Relaxed structures from a DFT study of Al on Ge's site next to a vacancy of O in GeO2 (P42/mnm)

They can include metastable forms, forms that only their symmetry keeps from distorting, and reference structures, such as a clean host or a free molecule. Many lattices were held, and may come from another functional. Learned potentials proposed many of the starting structures, and made any amorphous part.

A supercell with the defect (1 Al, 47 Ge and 95 O atoms, charge +1), relaxed in r2SCAN:
143
Lattice="0 8.8233 8.6103 8.8233 0 -8.6103 0 8.8233 -8.6103" pbc="T T T"
O 7.472 7.475 -14.355
Ge 8.809 8.818 -14.356
O 7.981 9.686 -12.921
Ge 6.639 11.037 -12.924
O 7.464 7.491 -11.498
Ge 4.391 8.844 -11.493
O 5.758 10.171 -11.484
O 7.471 11.881 -11.467
O 7.922 5.313 -10.147
Ge 6.586 6.649 -10.07
O 5.268 7.967 -10.066
O 3.546 9.689 -10.019
O 7.966 9.665 -10.044
Ge 6.614 11.021 -10.047
O 5.243 12.362 -10.029
O 7.964 14.094 -10.028
Ge 8.689 4.546 -8.744
O 7.537 3.073 -8.597
O 5.797 5.739 -8.615
O 7.496 7.438 -8.615
O 3.082 7.471 -8.61
Ge 4.456 8.779 -8.629
O 5.764 10.153 -8.61
O 7.468 11.879 -8.61
Ge 8.822 13.237 -8.609
O 7.953 0.85 -7.175
Ge 6.627 2.224 -7.153
O 5.282 3.56 -7.176
O 8.07 5.165 -7.173
O 3.572 5.269 -7.176
Ge 2.218 6.608 -7.178
Ge 6.631 6.604 -7.173
O 5.299 7.936 -7.174
O 0.877 7.984 -7.175
O 3.631 9.604 -7.171
O 7.966 9.664 -7.176
Ge 2.386 10.849 -7.168
Ge 6.627 11.018 -7.178
O 5.251 12.359 -7.175
O 7.963 14.095 -7.181
Ge 6.613 15.445 -7.175
O 7.526 3.069 -5.751
O 1.318 10.236 -5.79
O 2.999 11.917 -5.79
Ge 8.82 13.238 -5.761
O 5.761 1.357 -5.735
O 3.066 3.062 -5.741
Ge 4.419 4.407 -5.737
O 5.796 5.739 -5.739
O 1.353 5.764 -5.746
O 7.496 7.439 -5.739
O 3.081 7.467 -5.742
Ge 4.46 8.775 -5.707
O 5.768 10.154 -5.742
O 7.471 11.882 -5.746
Ge 4.417 13.25 -5.746
O 5.76 14.587 -5.745
Al 8.708 4.527 -5.584
Ge 2.207 2.205 -4.307
O 5.277 3.556 -4.3
O 3.563 5.269 -4.306
Ge 2.212 6.618 -4.31
Ge 6.623 6.612 -4.274
O 0.871 7.982 -4.319
O 5.281 7.954 -4.281
O 3.547 9.688 -4.327
O 7.966 9.672 -4.306
Ge 6.617 11.023 -4.31
Ge 2.156 11.079 -4.302
O 0.834 12.401 -4.298
O 5.253 12.364 -4.319
O 3.549 14.078 -4.311
O 7.963 14.095 -4.33
Ge 2.198 15.419 -4.314
Ge 6.607 15.451 -4.313
O 5.259 16.799 -4.31
O 7.929 5.306 -4.211
O 3.047 3.072 -2.859
Ge 0.005 4.407 -2.929
Ge 4.413 4.411 -2.865
O 1.349 5.759 -2.88
O 3.064 7.474 -2.87
Ge 0.005 8.823 -2.874
Ge 4.395 8.84 -2.863
O 1.35 10.171 -2.871
O 5.761 10.171 -2.871
O 3.064 11.886 -2.871
O 7.476 11.886 -2.88
Ge 4.413 13.23 -2.874
O 1.354 14.588 -2.857
O 5.744 14.594 -2.888
O 3.064 16.301 -2.874
O 5.735 5.773 -2.844
O 7.462 7.5 -2.844
Ge 0.002 13.233 -2.847
Ge 2.186 2.226 -1.426
O 0.825 3.587 -1.433
O 3.54 5.255 -1.425
Ge 2.213 6.61 -1.437
Ge 6.612 6.623 -1.427
O 0.855 7.946 -1.436
O 5.259 7.976 -1.425
O 3.55 9.685 -1.426
O 7.98 9.695 -1.425
Ge 2.204 11.031 -1.432
Ge 6.625 11.022 -1.437
O 0.859 12.376 -1.422
O 5.289 12.38 -1.436
O 3.57 14.093 -1.433
Ge 2.213 15.444 -1.437
O 0.873 16.815 -1.418
Ge 4.42 4.429 0.009
O 1.339 5.698 0.013
O 5.759 5.764 0.005
O 3.04 7.458 0.007
O 7.472 7.476 0.005
Ge 0.009 8.821 -0.001
Ge 4.41 8.825 0.004
Ge 8.805 8.816 0.009
O 1.351 10.168 0.001
O 5.777 10.195 0.008
O 3.067 11.885 0.001
Ge 4.414 13.226 -0.001
O 1.356 14.59 0.001
O 1.316 1.418 0.054
O 2.994 3.095 0.054
O 3.562 5.282 1.436
O 0.852 7.953 1.434
O 5.266 7.969 1.433
O 3.555 9.68 1.433
Ge 2.207 11.028 1.436
O 0.857 12.378 1.43
Ge 2.188 6.608 1.457
O 1.342 5.709 2.859
O 3.055 7.474 2.875
Ge 0.005 8.816 2.873
Ge 4.41 8.825 2.867
O 1.349 10.169 2.869
O 0.856 7.958 4.31
O 3.545 9.69 4.301
O 0.861 12.374 4.281
Ge 0.001 8.822 5.746
O 1.34 10.188 5.751
